Relaxed surfaces of Y2Ru2Al (Immm)

Miller indices refer to the conventional cell with roughly a = 4.1 Å, b = 5.8 Å, c = 8.6 Å. A slab's termination, or an adsorbate's site, needn't be the most stable one. Unless it was free, the lattice is the bulk crystal's, which may come from another functional.

A (001) slab (2 Al, 4 Ru and 4 Y atoms), relaxed in RPBE:
10
Lattice="4.1204 0 0 0 5.8178 0 0 0 23.1866" pbc="T T F"
Y 2.06 0 7.889
Al 2.06 2.909 9.275
Ru 0 1.374 9.413
Ru 0 4.444 9.413
Y 2.06 0 11.22
Y 0 2.909 11.967
Ru 2.06 1.535 13.774
Ru 2.06 4.283 13.774
Al 0 0 13.911
Y 0 2.909 15.297

A (001) slab with N added as an adsorbate (4 Al, 1 N, 8 Ru and 8 Y atoms), relaxed in RPBE with the first 12 atoms held:
21
Lattice="4.1204 5.8178 0 -4.1204 5.8178 0 0 0 23.1866" pbc="T T F"
Y -2.06 5.818 6.639
Y 2.06 5.818 6.639
Al -2.06 2.909 8.025
Al 2.06 2.909 8.025
Ru 0 1.374 8.163
Ru 0 4.444 8.163
Ru 0 7.192 8.163
Ru 0 10.262 8.163
Y -2.06 5.818 9.97
Y 2.06 5.818 9.97
Y 0 2.909 10.717
Y 0 8.727 10.717
Ru -2.06 4.318 12.459
Ru 2.06 7.318 12.459
Al 0 0 12.61
Ru 2.06 4.364 12.605
Al 0 5.818 12.61
Ru -2.06 7.271 12.605
N 2.06 2.909 13.965
Y -0.153 2.909 14.144
Y 0.153 8.727 14.144

A (001) slab with CO added as an adsorbate (4 Al, 1 C, 1 O, 8 Ru and 8 Y atoms), relaxed in RPBE with the first 12 atoms held:
22
Lattice="4.1204 5.8178 0 -4.1204 5.8178 0 0 0 23.1866" pbc="T T F"
Y -2.06 5.818 6.639
Y 2.06 5.818 6.639
Al -2.06 2.909 8.025
Al 2.06 2.909 8.025
Ru 0 1.374 8.163
Ru 0 4.444 8.163
Ru 0 7.192 8.163
Ru 0 10.262 8.163
Y -2.06 5.818 9.97
Y 2.06 5.818 9.97
Y 0 2.909 10.717
Y 0 8.727 10.717
Ru 2.059 4.211 12.498
Ru 2.059 7.424 12.498
Al 0.1 5.818 12.579
Al 4.017 5.818 12.577
Ru -2.063 4.359 12.657
Ru -2.063 7.277 12.657
C -2.063 5.818 14.043
Y -0.002 2.908 14.089
Y -0.002 8.727 14.089
O -2.064 5.818 15.285

A (001) slab with CO added as an adsorbate (4 Al, 1 C, 1 O, 8 Ru and 8 Y atoms), relaxed in RPBE with the first 12 atoms held:
22
Lattice="4.1204 5.8178 0 -4.1204 5.8178 0 0 0 23.1866" pbc="T T F"
Y -2.06 5.818 6.639
Y 2.06 5.818 6.639
Al -2.06 2.909 8.025
Al 2.06 2.909 8.025
Ru 0 1.374 8.163
Ru 0 4.444 8.163
Ru 0 7.192 8.163
Ru 0 10.262 8.163
Y -2.06 5.818 9.97
Y 2.06 5.818 9.97
Y 0 2.909 10.717
Y 0 8.727 10.717
Ru -2.06 4.349 12.45
Ru 2.06 7.346 12.408
Ru -2.06 7.483 12.508
Al -4.077 5.87 12.63
Al -0.044 5.87 12.63
Ru 2.06 4.418 13.109
Y -0.13 2.917 14.077
Y 0.131 8.735 14.078
C 2.06 4.948 14.867
O 2.059 5.312 16.01

A (001) slab (4 Al, 8 Ru and 8 Y atoms), relaxed in RPBE with the first 12 atoms held:
20
Lattice="4.1204 5.8178 0 -4.1204 5.8178 0 0 0 23.1866" pbc="T T F"
Y -2.06 5.818 6.639
Y 2.06 5.818 6.639
Al -2.06 2.909 8.025
Al 2.06 2.909 8.025
Ru 0 1.374 8.163
Ru 0 4.444 8.163
Ru 0 7.192 8.163
Ru 0 10.262 8.163
Y -2.06 5.818 9.97
Y 2.06 5.818 9.97
Y 0 2.909 10.717
Y 0 8.727 10.717
Ru -2.06 4.269 12.525
Ru 2.06 4.269 12.525
Ru -2.06 7.366 12.525
Ru 2.06 7.367 12.525
Al 0 0 12.659
Al 0 5.818 12.659
Y 0 2.909 14.063
Y 0 8.727 14.063
